Relaxed structures: amorphous Ti91Hf9 oxide

A learned potential made each cell by melting and quenching, and DFT then relaxed it at 0 K.

A cell of the glass, with its volume free (Hf3O66Ti30), relaxed in r2SCAN+rVV10:
99
Lattice="10.5621 0 0 0 10.5621 0 0 0 10.5621" pbc="T T T"
Ti 4.191 5.671 0.119
O 3.337 1.446 0.249
O 0.995 3.028 0.251
O 9.612 8.741 0.405
Ti 8.557 10.429 0.475
O 6.725 10.516 0.528
O 4.199 9.399 0.634
O 1.72 8.045 0.675
O 0.329 6.008 0.836
Ti 7.369 3.058 0.936
O 7.458 6.494 0.948
O 4.97 6.969 1.305
O 2.83 5.253 1.445
O 10.191 0.437 1.628
O 9.604 3.542 1.623
O 5.138 4.541 1.637
Ti 0.297 2.184 1.812
Ti 1.674 6.58 2.013
Ti 6.414 5.97 2.232
O 8.119 9.555 2.221
Ti 4.75 8.594 2.279
O 7.67 1.843 2.402
O 7.38 4.308 2.499
O 2.042 2.536 2.689
Ti 3.728 3.792 2.656
O 4.703 2.297 3.023
Ti 9.796 9.53 3.027
O 5.377 10.189 2.997
O 3.213 8.112 3.104
O 0.641 8.171 3.06
Ti 7.178 0.32 3.188
O 6.224 7.594 3.355
O 1.285 5.774 3.531
O 10.357 2.346 3.618
Ti 8.86 3.639 3.571
O 3.017 0.118 3.947
O 9.437 5.252 3.943
O 8.982 7.927 3.961
O 0.673 10.407 4.041
O 8.784 0.101 4.235
Ti 1.615 1.538 4.272
O 3.832 4.61 4.251
Ti 2.014 9.063 4.276
Ti 4.607 1.074 4.366
Ti 10.483 6.735 4.407
Ti 7.397 7.464 4.842
O 6.416 0.702 4.861
O 6.943 5.726 5.039
O 8.196 3.017 5.189
O 3.093 2.14 5.273
O 1.464 7.67 5.375
O 5.444 2.704 5.708
Ti 9.482 0.892 5.858
O 0.644 1.84 5.857
Ti 3.819 3.812 5.928
O 9.803 6.929 6.147
O 4.508 0.27 6.291
Hf 7.023 4.214 6.331
O 7.155 8.46 6.289
O 10.254 4.458 6.399
O 2.117 9.806 6.39
O 10.06 9.951 6.449
O 7.879 0.519 6.844
Ti 6.083 1.142 6.768
O 2.331 3.972 6.914
Hf 0.619 8.417 7.127
Ti 0.645 3.206 7.228
O 5.089 4.545 7.216
Ti 3.011 0.424 7.423
O 9.617 2.036 7.667
Ti 9.862 5.76 7.689
O 7.893 5.37 7.774
O 6.885 2.721 7.893
Ti 7.781 9.018 7.99
O 0.817 6.662 8.24
O 9.375 8.167 8.242
O 1.782 1.655 8.296
O 4.354 1.966 8.328
O 6.263 0.169 8.463
Ti 8.238 1.496 8.625
Ti 5.224 3.525 8.846
O 0.082 4.185 8.821
O 3.674 10.008 8.806
O 1.28 8.97 9.017
O 6.923 7.833 9.067
O 8.677 10.309 9.169
Ti 7.427 6.161 9.615
O 9.356 6.191 9.65
O 3.585 7.001 9.58
O 3.583 4.058 9.714
O 5.785 5.219 9.701
Ti 2.466 2.531 9.784
Ti 2.917 8.621 9.962
Hf 5.07 0.489 10.101
Ti 0.092 7.68 10.057
O 8.15 4.248 10.318
O 5.938 2.486 10.421
O 8.565 1.777 10.471
Ti 10.049 4.529 10.55

A cell of the glass, with its volume free (Hf3O66Ti30), relaxed in r2SCAN+rVV10:
99
Lattice="10.3248 0 0 0 10.3248 0 0 0 10.3248" pbc="T T T"
O 4.194 7.584 0.106
Ti 6.904 4.772 0.267
O 0.859 6.183 0.325
O 6.586 8.545 0.378
O 6.191 0.854 0.535
O 3.133 9.714 0.492
O 9.119 0.932 0.691
Ti 3.869 3.252 0.864
O 3.5 5.038 1.004
Ti 4.955 9.621 0.972
O 8.459 5.785 1.095
O 9.252 8.15 1.118
O 7.784 3.391 1.29
O 0.124 3.734 1.339
Ti 7.588 7.416 1.466
O 1.088 9.041 1.475
Ti 7.485 1.479 1.6
O 6.101 6.001 1.602
O 2.311 1.922 1.754
Ti 4.056 6.55 1.75
Ti 0.721 7.203 1.84
Ti 9.601 9.823 1.887
Ti 2.302 0.054 2.141
O 4.371 0.401 2.402
Ti 8.967 4.533 2.39
O 4.633 3.082 2.498
O 2.365 6.903 2.521
O 4.9 8.37 2.47
O 7.958 10.198 2.546
Ti 0.914 2.716 2.679
O 0.431 0.735 2.95
O 10.049 6.117 3.15
O 6.932 2.095 3.264
O 1.926 4.041 3.332
O 7.71 7.492 3.26
O 9.506 3.021 3.508
O 4.479 5.861 3.543
O 10.056 8.797 3.646
O 7.619 4.609 3.717
O 2.563 9.651 3.785
Ti 4.507 9.552 3.977
Ti 5.109 2.255 4.06
Hf 6.407 6.215 4.118
Ti 2.953 5.08 4.397
O 5.906 0.339 4.564
Ti 9.436 7.255 4.62
O 3.705 1.355 4.745
Ti 7.99 2.837 4.676
Ti 10.032 0.012 4.804
O 5.81 8.187 4.898
O 4.033 3.815 5.11
O 8.444 0.953 5.209
O 0.846 1.743 5.24
O 6.308 2.993 5.454
O 8.026 6.363 5.544
O 3.064 6.637 5.662
Ti 7.093 9.849 5.729
O 1.57 4.641 5.785
O 8.774 8.871 5.752
O 0.341 7.052 5.913
O 3.861 9.274 5.868
Hf 2.499 0.513 6.074
O 5.617 5.874 6.058
O 9.101 3.486 6.187
O 0.784 9.716 6.152
Ti 4.574 7.602 6.272
Ti 0.707 3.144 6.458
Hf 5.033 4.002 6.882
O 2.28 2.286 7.223
Ti 2.047 5.923 7.219
O 6.616 0.158 7.266
Ti 7.386 6.322 7.325
O 6.36 7.905 7.401
Ti 10.146 8.252 7.364
O 6.966 4.413 7.617
O 5.055 2.203 7.736
O 3.481 4.994 7.751
O 8.948 6.995 7.937
Ti 8.422 3.291 8.025
O 3.971 7.648 8.04
O 10.148 2.318 8.085
O 0.759 4.884 8.064
O 2.769 10.276 8.065
O 1.46 7.786 8.267
O 9.437 9.657 8.388
Ti 5.871 1.052 8.793
O 7.715 1.818 8.86
Ti 2.351 1.808 9.079
Ti 2.907 8.817 9.087
Ti 9.646 0.878 9.195
Ti 5.656 7.802 9.19
O 5.028 9.689 9.194
O 6.644 6.245 9.288
O 8.9 4.319 9.416
O 1.032 0.749 9.789
O 3.939 1.747 9.931
O 2.002 3.44 9.878
Ti 0.487 4.593 9.899
O 5.495 3.761 10.26

A cell of the glass, with its volume free (Hf3O66Ti30), relaxed in r2SCAN+rVV10:
99
Lattice="10.45 0 0 0 10.45 0 0 0 10.45" pbc="T T T"
O 0.375 0.731 0.097
O 3.261 2.833 0.183
O 5.63 9.352 0.241
O 9.442 2.738 0.331
Ti 1.638 6.211 0.411
O 8.228 0.214 0.527
O 5.763 6.542 0.638
O 2.82 9.417 0.69
O 1.015 4.492 0.766
Ti 6.465 0.665 0.921
O 8.14 7.99 1.074
O 3.336 5.442 1.39
Ti 6.389 8.105 1.474
Ti 5.246 4.766 1.564
Ti 2.494 3.566 1.693
O 4.614 0.696 1.802
O 0.221 9.247 1.757
Ti 10.201 2.002 1.903
Ti 8.86 9.452 2.133
O 6.913 4.875 2.222
O 1.563 7.018 2.244
O 1.534 2.192 2.311
O 6.836 1.894 2.358
O 4.392 3.291 2.391
O 4.347 8.007 2.507
Ti 3.611 9.641 2.507
O 6.878 9.659 2.55
O 9.207 0.807 2.912
O 9.42 3.18 2.956
Ti 3.209 6.332 3.13
Ti 5.078 1.814 3.306
Ti 0.705 8.29 3.398
O 2.281 4.541 3.502
O 4.867 5.599 3.502
O 6.897 7.376 3.485
O 2.08 9.537 3.486
O 9.32 8.712 3.697
Ti 8.107 2.157 3.82
Ti 6.662 5.64 3.895
O 4.804 10.246 4.107
O 3.384 1.804 4.338
O 7.894 4.277 4.423
Hf 6.519 9.1 4.582
O 6.228 2.289 4.666
O 0.184 6.895 4.717
O 2.727 7.138 4.68
Ti 2.345 3.367 4.902
O 7.636 0.306 4.97
O 0.768 2.499 5.335
O 4.025 3.875 5.566
Ti 3.819 0.519 5.713
O 5.124 8.015 5.664
O 8.633 2.432 5.841
O 6.489 5.592 5.905
Ti 7.911 4.136 6.208
O 2.806 9.476 6.167
O 1.571 4.622 6.335
Ti 0.332 6.261 6.3
Ti 3.357 7.673 6.273
O 0.067 9.657 6.276
Ti 7.003 1.33 6.42
O 7.501 8.452 6.358
O 5.4 0.459 6.593
O 9.566 4.805 6.631
O 2.634 1.413 6.805
Ti 5.049 4.408 6.86
Ti 0.18 3.075 6.956
O 6.474 3.107 7.096
O 4.109 6.081 7.103
O 1.824 6.976 7.21
Ti 9.045 9.26 7.166
Ti 1.463 0.066 7.274
Hf 6.122 7.289 7.393
O 9.599 7.34 7.436
O 8.026 0.43 7.728
O 0.199 1.295 7.857
Ti 2.396 5.247 8.125
O 3.919 3.787 8.243
O 6.269 5.406 8.271
O 4.637 8.404 8.251
O 9.104 3.12 8.416
O 1.184 3.621 8.542
O 2.068 9.635 8.782
O 7.476 7.408 9.004
O 9.645 9.323 8.986
O 4.199 0.8 9.091
O 0.482 5.797 9.052
Ti 9.463 7.238 9.273
Hf 9.138 1.158 9.37
Ti 4.613 2.598 9.532
Ti 4.035 9.567 9.533
O 2.918 6.195 9.562
Ti 10.109 4.112 9.651
Ti 6.917 5.677 9.894
O 6.338 1.738 9.977
O 8.766 5.49 10.045
O 5.739 4.116 10.375
O 0.51 7.689 10.394
Ti 1.058 9.532 10.442

A cell of the glass, with its volume free (Hf3O66Ti30), relaxed in r2SCAN+rVV10:
99
Lattice="10.398 0 0 0 10.398 0 0 0 10.398" pbc="T T T"
O 9.506 5.937 0.038
O 7.828 3.115 0.314
O 0.39 0.738 0.52
O 6.186 0.778 0.589
Ti 9.465 2.061 0.552
O 7.353 7.854 0.644
O 3.23 0.442 0.701
O 9.998 8.202 0.737
Ti 3.002 5.421 0.814
O 4.789 8.675 0.975
O 1.829 4.223 1.148
O 5.14 6.283 1.111
Ti 6.132 4.435 1.159
Ti 8.622 6.941 1.473
O 4.318 4.156 1.737
O 8.492 0.833 1.752
O 9.957 3.093 1.866
Hf 10.017 9.811 1.99
O 2.834 6.671 2.226
O 1.57 9.697 2.288
Ti 6.671 1.224 2.383
O 7.606 5.51 2.4
Ti 4.497 7.626 2.571
Ti 2.944 0.4 2.658
O 4.777 1.301 2.747
O 2.52 2.2 2.691
O 6.487 3.113 2.704
Ti 1.04 3.525 2.792
O 9.03 8.076 2.959
O 0.465 5.332 3.091
Ti 4.285 3.069 3.256
O 3.953 9.273 3.481
O 5.976 7.649 3.713
O 6.789 10.396 3.751
Ti 1.875 6.059 3.867
O 2.77 4.275 3.953
O 9.957 10.311 3.968
Ti 7.177 4.794 4.089
O 0.411 2.455 4.221
O 5.312 4.735 4.236
O 3.629 7.041 4.44
O 1.197 7.802 4.374
O 2.189 0.228 4.659
O 8.341 3.687 4.844
Hf 9.659 8.46 4.878
Ti 2.653 8.817 4.932
Ti 6.213 9.116 4.907
O 4.057 2.474 5.077
Ti 0.531 1.009 5.208
Ti 5.016 6.232 5.455
O 1.459 5.26 5.573
O 6.985 5.915 5.628
O 9.506 6.632 5.77
O 7.82 8.717 5.824
O 6.661 2.037 5.989
Ti 2.813 3.792 5.959
O 5.026 10.217 6.148
O 5.43 7.863 6.282
O 0.238 9.533 6.285
O 9.276 1.2 6.438
O 1.755 2.368 6.398
Ti 8.357 2.767 6.44
Ti 5.059 1.669 6.478
O 3.83 5.588 6.643
O 2.881 8.501 6.663
Ti 0.106 5.481 6.777
O 10.008 3.649 6.937
Ti 7.875 7.007 7.111
O 4.213 3.254 7.289
Ti 4.45 8.863 7.626
O 1.869 4.439 7.845
O 0.991 6.767 7.811
O 8.819 5.568 7.931
Hf 9.675 10.053 7.983
Ti 0.922 2.879 8.142
O 7.599 3.247 8.157
O 0.741 1.019 8.309
Ti 2.767 6.169 8.314
O 6.634 6.884 8.314
O 9.086 8.125 8.293
O 5.332 1.449 8.498
O 4.133 7.344 8.756
O 3.442 10.059 8.778
O 5.807 9.129 9.027
Ti 4.073 3.103 9.087
O 8.394 0.837 9.199
O 0.866 9.183 9.178
Ti 6.925 1.95 9.383
O 2.48 2.262 9.358
O 10.069 3.301 9.522
Ti 8.537 4.589 9.489
O 3.725 4.906 9.477
Ti 0.23 7.448 9.538
Ti 1.921 0.347 9.669
O 1.9 6.603 10.037
Ti 5.936 7.297 9.999
O 5.52 3.188 10.226
O 6.948 5.391 10.156
Ti 4.821 10.137 10.281
